Relaxed point defects in CuMg2AlSe4 (I-4)

Each is one defect in a periodic cell, named by the atoms that it adds and removes. Nearby atoms may have rearranged, and its site needn't be the most stable one. Unless it was free, the lattice is the bulk crystal's, which may come from another functional.

One Se vacancy (Al6Cu6Mg12Se23, charge +2), relaxed in r2SCAN+rVV10:
47
Lattice="2.8767 -8.6302 -5.7082 2.8767 8.6302 -5.7082 8.6302 -2.8767 5.7082" pbc="T T T"
Mg 5.808 -2.849 -8.445
Se 9.939 -1.371 -7.175
Se 7.296 1.431 -7.194
Se 4.214 4.348 -7.156
Se 7.401 -4.365 -7.076
Se 4.184 -1.424 -7.114
Mg 5.789 0.01 -5.773
Mg 5.705 -5.779 -5.73
Cu 2.892 -2.881 -5.681
Cu 8.684 -2.772 -5.705
Cu 3.025 2.916 -5.651
Se 7.184 4.186 -4.367
Se 7.159 -7.287 -4.282
Se 4.339 -4.198 -4.286
Se 7.108 -1.591 -4.313
Se 12.879 -1.579 -4.29
Se 4.319 1.438 -4.253
Se 10.059 1.567 -4.31
Se 4.316 7.291 -4.291
Se 10.057 -4.131 -4.231
Al 5.336 3.27 -3.303
Mg 8.991 -0.41 -3.209
Al 5.723 -8.613 -2.891
Mg 2.855 -5.757 -2.907
Al 5.745 -2.917 -2.857
Al 11.506 2.835 -2.874
Mg 8.617 -5.751 -2.838
Al 11.527 -2.859 -2.79
Mg 2.754 -0.02 -2.801
Se 4.485 -1.39 -1.502
Se 10.134 4.272 -1.539
Se 10.215 -7.162 -1.446
Se 7.063 -4.286 -1.429
Se 1.234 1.433 -1.38
Se 10.261 -1.44 -1.329
Mg 8.665 -8.594 -0.056
Cu 5.757 -5.794 -0.088
Mg 2.909 -2.795 -0.087
Mg 8.647 -2.918 -0.002
Cu 11.401 5.656 0.002
Cu 5.456 -0.377 0.366
Mg 9.035 3.221 0.406
Se 10.041 -4.478 1.434
Se 7.29 -1.317 1.432
Se 10.149 1.285 1.51
Mg 5.713 -2.826 2.816
Al 8.632 0.022 2.898

One Se vacancy (Al6Cu6Mg12Se23, charge -2), loosely relaxed in r2SCAN+rVV10:
47
Lattice="2.8767 -8.6302 -5.7082 2.8767 8.6302 -5.7082 8.6302 -2.8767 5.7082" pbc="T T T"
Mg 5.893 -2.967 -8.469
Se 4.199 -1.423 -7.164
Se 7.348 1.438 -7.178
Se 9.914 -1.43 -7.132
Se 4.195 4.41 -7.142
Mg 5.862 -5.766 -5.706
Cu 8.572 -2.977 -5.727
Cu 2.877 -2.858 -5.688
Mg 5.746 0.027 -5.7
Mg 11.393 0.016 -5.622
Se 4.189 1.606 -4.482
Se 7.167 4.327 -4.42
Se 7.289 -7.384 -4.323
Se 4.388 -4.179 -4.27
Se 10.132 -4.243 -4.315
Se 12.906 -1.551 -4.263
Se 7.221 -1.512 -4.287
Se 4.33 7.318 -4.269
Se 9.958 1.547 -4.172
Al 6.07 2.487 -3.083
Al 5.794 -8.619 -2.89
Mg 8.678 -5.771 -2.877
Al 11.452 -2.867 -2.855
Al 5.82 -2.813 -2.877
Mg 2.938 0.052 -2.907
Mg 2.867 -5.721 -2.846
Al 11.41 2.881 -2.831
Mg 8.61 5.669 -2.81
Mg 7.971 0.441 -2.527
Se 10.037 -1.376 -1.597
Se 7.125 -4.27 -1.464
Se 4.624 4.071 -1.516
Se 10.172 -7.255 -1.36
Se 4.668 -1.241 -1.446
Se 1.329 1.385 -1.343
Se 10.002 4.097 -1.315
Cu 6.497 0.434 -0.214
Mg 2.963 -2.701 -0.108
Cu 11.298 0.045 -0.117
Cu 5.793 -5.693 -0.002
Mg 8.668 -2.805 -0.003
Mg 8.278 2.351 0.002
Cu 11.383 5.65 -0.024
Se 10.016 -4.436 1.476
Se 7.235 -1.374 1.551
Se 10.072 1.3 1.58
Al 8.657 -0.058 2.941

One Se vacancy (Al6Cu6Mg12Se23, charge +1, atomic moments summing to 0.5 μB), loosely relaxed in r2SCAN+rVV10:
47
Lattice="2.8767 -8.6302 -5.7082 2.8767 8.6302 -5.7082 8.6302 -2.8767 5.7082" pbc="T T T"
Mg 5.91 -2.938 -8.476
Se 4.239 -1.47 -7.166
Se 9.928 -1.382 -7.181
Se 7.297 1.434 -7.18
Se 4.212 4.338 -7.185
Se 7.438 -4.428 -7.038
Mg 5.771 0.002 -5.767
Mg 5.721 -5.753 -5.746
Cu 2.906 -2.856 -5.7
Cu 8.631 -2.769 -5.713
Mg 5.771 5.735 -5.686
Cu 3.176 2.947 -5.495
Se 7.156 -7.282 -4.281
Se 4.336 -4.193 -4.286
Se 7.109 -1.574 -4.278
Se 12.881 -1.576 -4.285
Se 10.057 1.544 -4.322
Se 7.231 4.119 -4.327
Se 4.318 7.338 -4.295
Se 10.071 -4.093 -4.225
Se 4.383 1.337 -4.159
Al 5.001 3.563 -3.622
Mg 9.014 -0.425 -3.174
Al 5.721 -8.599 -2.888
Mg 2.868 -5.758 -2.906
Mg 8.632 -5.739 -2.87
Al 11.505 2.819 -2.895
Mg 8.553 5.764 -2.916
Al 5.731 -2.909 -2.843
Al 11.546 -2.861 -2.762
Mg 2.749 -0.037 -2.791
Se 10.156 4.278 -1.554
Se 4.418 -1.464 -1.458
Se 10.199 -7.157 -1.441
Se 7.093 -4.274 -1.447
Se 1.228 1.452 -1.388
Se 10.327 -1.415 -1.29
Mg 8.656 -8.611 -0.065
Cu 5.78 -5.77 -0.105
Mg 8.661 -2.885 -0.012
Cu 11.398 5.677 -0.011
Cu 5.42 -0.395 0.356
Mg 9.071 3.277 0.425
Se 10.031 -4.477 1.419
Se 7.26 -1.327 1.434
Se 10.092 1.28 1.498
Al 8.603 0.022 2.891

One Se vacancy (Al6Cu6Mg12Se23, charge -1, atomic moments summing to 0.4 μB), loosely relaxed in r2SCAN+rVV10:
47
Lattice="2.8767 -8.6302 -5.7082 2.8767 8.6302 -5.7082 8.6302 -2.8767 5.7082" pbc="T T T"
Mg 5.736 -2.868 -8.637
Mg 5.756 2.873 -8.541
Se 4.187 -1.438 -7.155
Se 9.946 -1.42 -7.157
Se 7.368 1.403 -7.174
Se 7.249 -4.262 -7.127
Se 4.24 4.361 -7.089
Mg 5.75 -5.726 -5.683
Cu 8.615 -2.86 -5.673
Mg 5.773 -0.005 -5.721
Mg 11.455 -0.01 -5.656
Cu 8.616 2.877 -5.645
Se 7.267 -7.318 -4.385
Se 10.107 -4.292 -4.363
Se 12.926 -1.586 -4.267
Se 4.293 1.557 -4.34
Se 4.395 7.316 -4.311
Se 4.343 -4.144 -4.224
Se 7.231 -1.482 -4.208
Se 10.037 1.517 -4.165
Se 7.123 4.068 -4.13
Al 5.837 -8.604 -2.924
Mg 8.62 -5.76 -2.86
Al 11.485 -2.946 -2.906
Al 5.799 -2.821 -2.828
Mg 2.923 -0.005 -2.838
Al 11.481 2.857 -2.791
Mg 8.661 5.701 -2.838
Al 5.66 2.668 -2.631
Mg 8.467 0.142 -2.525
Se 10.183 -1.522 -1.476
Se 10.17 -7.239 -1.399
Se 7.066 -4.301 -1.4
Se 4.634 -1.302 -1.378
Se 1.307 1.428 -1.401
Se 10.088 4.157 -1.342
Cu 6.253 0.872 -1.089
Mg 8.351 2.467 -0.21
Cu 11.485 -5.755 0.012
Mg 3.038 -2.875 0.04
Cu 11.44 -0.008 -0.043
Cu 11.463 5.684 -0.018
Mg 8.632 -2.86 0.055
Se 7.18 -1.294 1.433
Se 9.993 1.285 1.437
Se 10.03 -4.459 1.493
Al 8.609 -0.054 2.873

One Mg vacancy (Al6Cu6Mg11Se24, charge -2), relaxed in r2SCAN+rVV10:
47
Lattice="2.8767 -8.6302 -5.7082 2.8767 8.6302 -5.7082 8.6302 -2.8767 5.7082" pbc="T T T"
Mg 5.762 -2.85 -8.562
Al 8.605 0.029 -8.513
Se 7.269 1.478 -7.27
Se 4.229 4.272 -7.243
Se 7.296 -4.361 -7.134
Se 4.181 -1.417 -7.136
Se 9.97 -1.411 -7.131
Mg 5.81 0.075 -5.809
Cu 8.592 2.783 -5.771
Mg 5.702 5.682 -5.797
Cu 8.623 -2.874 -5.718
Mg 5.676 -5.703 -5.613
Cu 2.953 -2.903 -5.649
Cu 14.314 -2.865 -5.642
Mg 11.579 -0.068 -5.612
Se 7.174 -7.318 -4.273
Se 10.07 -4.201 -4.257
Se 7.159 -1.529 -4.298
Se 4.331 1.568 -4.294
Se 10.101 1.576 -4.29
Se 7.168 4.176 -4.292
Se 4.378 7.291 -4.289
Se 4.269 -4.235 -4.167
Se 12.998 -1.525 -4.162
Al 5.712 -2.893 -2.924
Al 11.553 -2.844 -2.899
Mg 2.882 0.002 -2.853
Mg 8.653 0.004 -2.881
Al 5.742 2.878 -2.869
Mg 8.613 5.749 -2.861
Mg 8.608 -5.763 -2.821
Al 11.541 2.836 -2.805
Se 10.194 -7.214 -1.405
Se 7.047 -4.271 -1.435
Se 4.447 -1.458 -1.436
Se 10.19 -1.463 -1.439
Se 1.308 1.454 -1.415
Se 7.074 1.465 -1.445
Se 10.184 4.301 -1.44
Cu 11.531 0.076 -0.052
Mg 8.634 -2.882 -0.012
Cu 5.747 0.006 -0.002
Mg 8.629 2.895 0.007
Se 10.037 -4.43 1.439
Se 7.22 -1.307 1.437
Se 10.038 1.316 1.447
Al 8.628 0.005 2.885

One Mg vacancy (Al6Cu6Mg11Se24, charge -1, atomic moments summing to 0.8 μB), relaxed in r2SCAN+rVV10:
47
Lattice="2.8767 -8.6302 -5.7082 2.8767 8.6302 -5.7082 8.6302 -2.8767 5.7082" pbc="T T T"
Mg 5.77 -2.861 -8.562
Al 8.616 0.034 -8.534
Se 7.295 1.479 -7.246
Se 4.209 4.267 -7.25
Se 7.301 -4.357 -7.128
Se 4.187 -1.431 -7.132
Se 9.955 -1.412 -7.132
Mg 5.793 0.076 -5.802
Cu 8.603 2.792 -5.756
Cu 2.907 2.953 -5.752
Mg 5.699 5.681 -5.809
Cu 8.628 -2.875 -5.707
Mg 5.675 -5.694 -5.621
Cu 2.95 -2.908 -5.642
Cu 14.31 -2.861 -5.626
Mg 11.589 -0.083 -5.634
Se 7.175 -7.31 -4.281
Se 10.077 -4.199 -4.261
Se 7.15 -1.539 -4.305
Se 4.324 1.568 -4.287
Se 10.098 1.561 -4.304
Se 7.165 4.18 -4.289
Se 4.37 7.297 -4.29
Se 4.248 -4.242 -4.144
Se 13.015 -1.52 -4.136
Al 5.705 -2.881 -2.915
Al 11.549 -2.856 -2.894
Mg 8.64 -0.01 -2.882
Al 5.74 2.876 -2.862
Mg 8.612 -5.761 -2.829
Mg 2.882 0.007 -2.84
Al 11.53 2.843 -2.82
Se 10.201 -7.219 -1.412
Se 7.048 -4.271 -1.438
Se 4.445 -1.451 -1.427
Se 10.199 -1.461 -1.444
Se 1.3 1.459 -1.41
Se 7.073 1.459 -1.45
Se 10.186 4.313 -1.443
Mg 8.639 -2.876 -0.02
Cu 5.753 0.009 0.002
Mg 8.626 2.892 -0.005
Se 10.045 -4.434 1.442
Se 7.223 -1.307 1.432
Se 10.046 1.321 1.435
Mg 5.733 -2.87 2.839
Al 8.636 0.003 2.869

One Al vacancy (Al5Cu6Mg12Se24, charge -3), relaxed in r2SCAN+rVV10:
47
Lattice="2.8767 -8.6302 -5.7082 2.8767 8.6302 -5.7082 8.6302 -2.8767 5.7082" pbc="T T T"
Al 8.623 -0.007 -8.561
Mg 5.83 -2.946 -8.466
Mg 5.749 2.883 -8.486
Se 7.338 -4.37 -7.164
Se 4.182 -1.417 -7.172
Se 9.938 -1.423 -7.134
Se 7.331 1.402 -7.12
Se 4.158 4.348 -7.113
Mg 5.817 -5.657 -5.754
Cu 8.483 -2.899 -5.737
Mg 11.493 -0.001 -5.712
Cu 2.873 2.732 -5.689
Mg 5.642 0.069 -5.647
Mg 5.847 5.695 -5.646
Se 7.157 -7.346 -4.295
Se 10.118 -4.174 -4.34
Se 7.145 -1.517 -4.272
Se 12.937 -1.549 -4.262
Se 4.351 1.601 -4.252
Se 10.095 1.577 -4.29
Se 7.161 4.159 -4.267
Se 4.337 7.299 -4.27
Se 4.311 -4.193 -4.242
Mg 8.652 -5.754 -2.957
Al 11.491 -2.893 -2.874
Al 5.745 -2.829 -2.861
Mg 2.949 0.086 -2.93
Mg 8.552 5.655 -2.914
Mg 8.529 0.097 -2.79
Al 11.499 2.878 -2.845
Se 10.184 -7.21 -1.454
Se 7.114 -4.283 -1.512
Se 10.151 -1.466 -1.508
Se 4.428 -1.449 -1.434
Se 1.325 1.464 -1.403
Se 7.037 1.487 -1.438
Se 10.188 4.282 -1.417
Mg 8.598 2.754 -0.052
Cu 11.5 -5.74 0.003
Cu 5.744 -5.619 -0.005
Mg 8.624 -2.859 -0.013
Cu 0.012 -0.014 -0.001
Cu 5.887 -0.005 -0.025
Se 10.036 -4.424 1.444
Se 7.228 -1.354 1.499
Se 10.068 1.305 1.457
Al 8.668 -0.011 2.859

One Al vacancy (Al5Cu6Mg12Se24, charge -2, atomic moments summing to 0.8 μB), relaxed in r2SCAN+rVV10:
47
Lattice="2.8767 -8.6302 -5.7082 2.8767 8.6302 -5.7082 8.6302 -2.8767 5.7082" pbc="T T T"
Al 8.613 -0.012 -8.55
Mg 5.839 -2.945 -8.498
Mg 5.758 2.887 -8.507
Se 4.186 -1.43 -7.181
Se 7.352 -4.354 -7.132
Se 9.943 -1.424 -7.135
Se 7.326 1.409 -7.118
Se 4.165 4.345 -7.118
Mg 5.81 -5.691 -5.751
Cu 8.496 -2.888 -5.72
Mg 11.501 0 -5.712
Mg 5.625 0.078 -5.672
Cu 2.885 2.742 -5.675
Cu 2.897 8.616 -5.7
Mg 5.853 5.673 -5.641
Se 7.154 -7.351 -4.28
Se 4.319 -4.193 -4.263
Se 10.109 -4.165 -4.318
Se 12.942 -1.55 -4.266
Se 7.131 -1.514 -4.288
Se 10.092 1.589 -4.298
Se 4.348 7.294 -4.277
Se 4.347 1.6 -4.224
Se 7.151 4.131 -4.227
Mg 8.648 -5.76 -2.933
Al 11.506 -2.883 -2.871
Al 5.74 -2.844 -2.868
Mg 2.929 0.063 -2.924
Mg 8.559 5.666 -2.923
Mg 8.536 0.104 -2.831
Al 11.501 2.883 -2.845
Se 10.19 -7.211 -1.455
Se 7.106 -4.282 -1.506
Se 10.161 -1.451 -1.501
Se 4.427 -1.461 -1.437
Se 1.319 1.459 -1.414
Se 7.02 1.462 -1.413
Se 10.193 4.297 -1.423
Mg 8.595 2.803 -0.056
Cu 11.497 -5.737 0.001
Cu 5.732 -5.605 0.006
Mg 8.632 -2.866 -0.021
Cu 5.862 -0.014 -0.012
Se 10.036 -4.431 1.437
Se 10.069 1.306 1.435
Se 7.234 -1.342 1.476
Al 8.667 -0.004 2.858

One interstitial Se atom (Al6Cu6Mg12Se25, charge -2), loosely relaxed in r2SCAN+rVV10:
49
Lattice="2.8767 -8.6302 -5.7082 2.8767 8.6302 -5.7082 8.6302 -2.8767 5.7082" pbc="T T T"
Mg 5.84 -2.754 -8.503
Mg 5.902 2.79 -8.47
Se 7.477 1.188 -7.295
Se 7.366 -4.285 -7.13
Se 4.21 -1.36 -7.085
Se 4.316 4.345 -7.136
Se 10.02 -1.556 -6.934
Cu 8.47 2.719 -5.76
Mg 11.552 -0.029 -5.663
Mg 5.789 0.159 -5.712
Cu 2.919 3.001 -5.713
Mg 5.858 -5.473 -5.519
Cu 8.591 -2.887 -5.55
Se 4.156 1.526 -4.264
Se 10.075 1.523 -4.284
Se 4.351 7.295 -4.312
Se 7.241 -7.016 -4.221
Se 4.229 -4.109 -4.234
Se 12.98 -1.56 -4.221
Se 7.09 -1.512 -4.247
Se 7.075 3.891 -4.186
Se 10.094 -4.172 -4.149
Al 6.281 -9.014 -3.192
Mg 2.09 0.269 -3.142
Al 5.481 -2.627 -2.869
Mg 8.607 0.011 -2.87
Al 11.549 2.788 -2.873
Al 11.549 -2.825 -2.81
Al 5.625 2.71 -2.794
Mg 8.688 5.587 -2.794
Mg 8.505 -5.545 -2.676
Se 3.89 -1.187 -1.918
Se 10.1 -7.19 -1.481
Se 6.754 -4.105 -1.392
Se 10.207 -1.396 -1.435
Se 7.059 1.388 -1.358
Se 10.253 4.155 -1.344
Se 1.431 1.684 -1.048
Cu 5.227 0.231 -0.428
Mg 8.561 -2.873 -0.171
Cu 11.52 -5.821 -0.112
Mg 3.112 -2.796 0.05
Cu 0.024 -0.001 0.001
Mg 8.589 2.842 0.105
Se 5.084 -1.541 1.121
Se 9.889 -4.642 1.175
Se 10.135 1.42 1.534
Se 8.199 -1.744 1.956
Al 8.85 0.136 3.09

One interstitial Se atom (Al6Cu6Mg12Se25, charge -1, atomic moments summing to 0.7 μB), loosely relaxed in r2SCAN+rVV10:
49
Lattice="2.8767 -8.6302 -5.7082 2.8767 8.6302 -5.7082 8.6302 -2.8767 5.7082" pbc="T T T"
Mg 5.775 -2.777 -8.51
Se 7.478 1.202 -7.279
Se 7.37 -4.268 -7.16
Se 4.19 -1.366 -7.075
Se 4.3 4.309 -7.143
Se 10.034 -1.546 -6.981
Cu 8.52 2.73 -5.762
Cu 14.348 -2.884 -5.715
Mg 11.531 -0.024 -5.656
Mg 5.788 0.112 -5.71
Cu 2.91 2.976 -5.701
Mg 5.866 -5.483 -5.575
Cu 8.628 -2.901 -5.594
Se 7.148 -1.526 -4.271
Se 4.198 1.535 -4.267
Se 10.073 1.531 -4.271
Se 4.267 7.296 -4.306
Se 7.235 -7.017 -4.202
Se 10.113 -4.168 -4.172
Se 4.279 -4.118 -4.228
Se 12.969 -1.547 -4.224
Se 7.128 3.949 -4.23
Al 6.106 -8.931 -3.101
Mg 2.135 0.312 -3.12
Al 5.597 -2.682 -2.879
Mg 8.615 0.005 -2.856
Al 11.542 2.782 -2.851
Mg 3.026 -5.838 -2.789
Al 11.552 -2.823 -2.813
Al 5.652 2.784 -2.845
Mg 8.768 5.636 -2.815
Mg 8.572 -5.551 -2.687
Se 4.021 -1.21 -1.901
Se 10.112 -7.188 -1.444
Se 6.834 -4.136 -1.379
Se 10.214 -1.403 -1.428
Se 7.024 1.414 -1.384
Se 10.236 4.141 -1.347
Se 1.405 1.652 -1.063
Cu 5.24 0.229 -0.347
Cu 11.529 -5.827 -0.077
Mg 8.654 -2.929 -0.141
Mg 2.99 -2.822 0.021
Mg 8.585 2.832 0.104
Se 4.866 -1.499 1.122
Se 9.967 -4.624 1.277
Se 10.105 1.377 1.526
Se 8.062 -1.703 1.896
Al 8.813 0.116 3.09

One interstitial Mg atom (Al6Cu6Mg13Se24, charge +2), relaxed in r2SCAN+rVV10:
49
Lattice="2.8767 -8.6302 -5.7082 2.8767 8.6302 -5.7082 8.6302 -2.8767 5.7082" pbc="T T T"
Al 8.608 -0.027 -8.577
Mg 5.996 -2.883 -8.525
Se 9.935 -1.456 -7.176
Se 7.294 1.402 -7.188
Se 4.167 4.366 -7.17
Se 7.347 -4.421 -7.072
Se 4.259 -1.345 -7.127
Cu 8.59 -2.853 -5.765
Cu 2.947 2.878 -5.769
Mg 5.702 -5.807 -5.708
Cu 8.559 2.843 -5.734
Mg 11.379 -0.062 -5.643
Mg 5.852 0.085 -5.595
Se 7.134 -7.383 -4.322
Se 4.326 -4.189 -4.318
Se 7.2 -1.597 -4.272
Se 12.947 -1.536 -4.31
Se 4.286 1.574 -4.275
Se 10.041 1.582 -4.295
Se 7.127 4.162 -4.299
Se 4.342 7.318 -4.327
Se 10.118 -4.205 -4.21
Mg 8.375 -5.772 -2.86
Mg 2.873 -5.714 -2.856
Al 5.716 -2.866 -2.88
Mg 2.846 -0.036 -2.892
Mg 8.62 0.006 -2.866
Al 5.743 2.855 -2.871
Mg 11.51 -5.755 -2.789
Al 11.537 -2.703 -2.83
Se 10.104 -7.298 -1.461
Se 4.417 -1.453 -1.478
Se 7.031 1.418 -1.459
Se 10.201 4.322 -1.494
Se 6.973 -4.282 -1.421
Se 10.169 -1.42 -1.4
Se 1.288 1.4 -1.441
Mg 8.624 2.881 -0.203
Cu 11.494 -5.771 -0.021
Mg 2.888 -2.881 -0.039
Mg 8.599 -2.911 -0.039
Cu 5.72 -0.025 -0.045
Cu 11.476 5.718 -0.01
Se 10.029 -4.458 1.37
Se 7.17 -1.342 1.36
Se 10.021 1.336 1.486
Al 8.616 -5.754 2.805
Mg 5.724 -2.907 2.789
Al 8.587 -0.181 2.83

One interstitial Mg atom (Al6Cu6Mg13Se24, charge +1, atomic moments summing to 0.4 μB), relaxed in r2SCAN+rVV10:
49
Lattice="2.8767 -8.6302 -5.7082 2.8767 8.6302 -5.7082 8.6302 -2.8767 5.7082" pbc="T T T"
Mg 5.997 -2.877 -8.553
Al 8.612 -0.024 -8.588
Mg 5.696 2.826 -8.558
Se 9.941 -1.444 -7.183
Se 7.325 1.41 -7.176
Se 4.205 4.396 -7.176
Se 7.313 -4.458 -7.137
Se 4.465 -1.463 -7.035
Cu 8.568 -2.884 -5.845
Mg 5.688 -5.818 -5.737
Cu 2.942 -2.919 -5.675
Cu 8.587 2.873 -5.738
Cu 2.952 3.031 -5.673
Cu 14.244 -2.888 -5.631
Mg 11.424 -0.093 -5.619
Mg 5.893 0.054 -5.593
Se 7.129 -7.391 -4.35
Se 10.043 -4.3 -4.445
Se 4.351 7.333 -4.358
Se 4.326 -4.268 -4.262
Se 7.243 -1.633 -4.271
Se 4.293 1.575 -4.309
Se 10.087 1.608 -4.325
Se 7.144 4.174 -4.303
Se 12.806 -1.639 -4.17
Mg 8.401 -5.733 -2.961
Al 5.736 -2.887 -2.893
Mg 2.841 -0.005 -2.888
Mg 8.634 0.033 -2.932
Al 5.745 2.842 -2.899
Mg 8.615 5.72 -2.897
Mg 11.44 -5.568 -2.713
Al 11.294 -2.815 -2.636
Se 10.092 -7.28 -1.456
Se 4.437 -1.448 -1.511
Se 7.014 1.37 -1.527
Se 10.202 4.296 -1.488
Se 7.021 -4.275 -1.44
Se 1.231 1.389 -1.425
Se 10.128 -1.204 -1.315
Mg 8.611 2.805 -0.24
Mg 2.92 -2.86 -0.051
Mg 8.671 -2.88 -0.097
Cu 5.747 -0.053 -0.035
Se 10.068 -4.445 1.351
Se 7.192 -1.367 1.368
Se 9.973 1.4 1.537
Al 8.648 -5.726 2.796
Al 8.57 -0.134 2.839

One interstitial Al atom (Al7Cu6Mg12Se24, charge +3), relaxed in r2SCAN+rVV10:
49
Lattice="2.8767 -8.6302 -5.7082 2.8767 8.6302 -5.7082 8.6302 -2.8767 5.7082" pbc="T T T"
Al 8.613 -0.01 -8.581
Mg 6.088 -2.859 -8.459
Se 9.99 -1.415 -7.199
Se 7.274 1.396 -7.193
Se 4.201 4.41 -7.177
Se 4.285 -1.34 -7.13
Se 7.38 -4.442 -7.02
Cu 8.417 -2.632 -5.95
Cu 3.228 2.691 -5.944
Mg 5.694 -5.814 -5.699
Cu 8.527 2.836 -5.745
Mg 11.358 -0.053 -5.58
Mg 5.924 0.133 -5.495
Se 7.134 -7.387 -4.336
Se 4.327 -4.163 -4.348
Se 12.966 -1.52 -4.306
Se 10.026 1.606 -4.289
Se 7.137 4.169 -4.293
Se 4.347 7.328 -4.319
Se 7.244 -1.587 -4.214
Se 4.304 1.573 -4.203
Se 10.215 -4.289 -4.068
Mg 8.326 -5.772 -2.867
Mg 2.893 -5.681 -2.857
Al 5.708 -2.865 -2.876
Mg 2.83 -0.06 -2.879
Al 11.575 -2.649 -2.797
Mg 8.653 0.04 -2.819
Al 5.793 2.872 -2.836
Al 11.533 -5.738 -2.676
Se 10.109 -7.275 -1.499
Se 4.428 -1.444 -1.477
Se 10.217 4.335 -1.497
Se 6.954 -4.287 -1.416
Se 10.183 -1.416 -1.364
Se 1.287 1.39 -1.426
Se 7.063 1.434 -1.412
Mg 8.67 2.896 -0.181
Cu 11.5 -5.761 -0.093
Cu 5.725 -0.023 -0.051
Mg 2.911 -2.859 -0.018
Mg 8.59 -2.928 -0.039
Cu 11.474 5.71 0.003
Se 10.041 -4.471 1.346
Se 7.185 -1.329 1.347
Se 9.986 1.453 1.65
Al 8.619 -5.744 2.796
Mg 5.749 -2.907 2.774
Al 8.59 -0.215 2.843

Se in place of one Cu atom (Al6Cu5Mg12Se25, charge +1), loosely relaxed in r2SCAN+rVV10:
48
Lattice="2.8767 -8.6302 -5.7082 2.8767 8.6302 -5.7082 8.6302 -2.8767 5.7082" pbc="T T T"
Mg 5.625 -2.997 -8.524
Se 7.324 -4.326 -7.16
Se 9.991 -1.49 -7.124
Se 4.18 -1.427 -7.142
Se 7.344 1.387 -7.11
Se 4.156 4.338 -7.148
Cu 8.625 -2.894 -5.699
Mg 5.757 -0.015 -5.705
Cu 8.612 2.905 -5.696
Mg 5.809 -5.724 -5.644
Se 3.328 -8.041 -5.185
Se 7.195 -7.354 -4.269
Se 4.337 -4.167 -4.289
Se 10.092 -4.226 -4.311
Se 7.169 -1.583 -4.292
Se 4.31 1.55 -4.319
Se 10.045 1.53 -4.313
Se 7.109 4.184 -4.306
Se 4.431 7.22 -4.113
Se 12.755 -1.359 -4.036
Mg 2.908 -0.12 -2.988
Mg 8.634 -5.759 -2.864
Al 5.765 -2.877 -2.865
Mg 8.597 -0.01 -2.872
Al 11.449 2.839 -2.888
Al 5.715 2.854 -2.882
Mg 8.636 5.666 -2.888
Al 5.857 -8.612 -2.754
Mg 2.981 -5.683 -2.76
Al 11.4 -2.966 -2.794
Se 1.499 1.61 -1.64
Se 10.212 -7.234 -1.461
Se 7.048 -4.319 -1.456
Se 4.432 -1.463 -1.459
Se 7.022 1.444 -1.466
Se 10.196 4.254 -1.498
Se 10.145 -1.48 -1.433
Mg 8.588 -8.587 -0.075
Mg 2.876 -2.906 -0.087
Cu 11.501 -0.029 -0.05
Mg 8.623 2.881 -0.111
Cu 11.5 -5.771 -0.022
Mg 8.594 -2.909 -0.008
Cu 5.742 -0.016 -0.035
Se 10.007 1.286 1.341
Se 10.003 -4.505 1.379
Se 7.16 -1.35 1.394
Al 8.547 0.022 2.732

Se in place of one Mg atom (Al6Cu6Mg11Se25, charge +2), relaxed in r2SCAN+rVV10:
48
Lattice="2.8767 -8.6302 -5.7082 2.8767 8.6302 -5.7082 8.6302 -2.8767 5.7082" pbc="T T T"
Mg 5.791 -2.887 -8.54
Al 8.673 -0.065 -8.549
Mg 5.687 2.904 -8.538
Se 7.309 -4.384 -7.138
Se 4.088 -1.499 -7.071
Se 9.964 -1.446 -7.101
Se 7.405 1.5 -7.113
Se 4.169 4.371 -7.116
Mg 5.742 -5.811 -5.7
Cu 8.691 -2.978 -5.725
Se 5.741 0.033 -5.67
Mg 11.539 -0.025 -5.667
Se 4.315 -4.239 -4.276
Se 7.257 -1.718 -4.293
Se 10.098 1.554 -4.274
Se 4.223 1.667 -4.328
Se 7.173 4.216 -4.291
Se 7.161 -7.343 -4.246
Se 10.109 -4.225 -4.231
Se 12.953 -1.604 -4.234
Se 4.316 7.336 -4.235
Mg 2.826 -0.054 -2.866
Mg 8.629 0.021 -2.862
Al 5.803 2.912 -2.854
Mg 8.623 -5.788 -2.837
Al 5.686 -2.925 -2.842
Al 11.469 -2.832 -2.845
Al 11.478 2.886 -2.837
Se 7.054 -4.301 -1.452
Se 4.441 -1.443 -1.464
Se 7.033 1.435 -1.455
Se 10.197 -7.236 -1.43
Se 10.156 -1.45 -1.421
Se 1.314 1.431 -1.446
Se 10.182 4.298 -1.421
Cu 11.446 -5.817 0.032
Cu 5.8 -5.724 0.023
Mg 8.589 -2.874 0.017
Mg 2.865 -2.83 0.007
Cu 0.006 -0.013 -0.014
Cu 5.731 -0.002 0.005
Cu 11.414 0.08 -0.018
Mg 8.622 2.86 -0.028
Se 10.005 -4.46 1.42
Se 7.198 -1.29 1.428
Se 10.036 1.343 1.477
Mg 5.774 -2.871 2.856
Al 8.632 -0.026 2.86
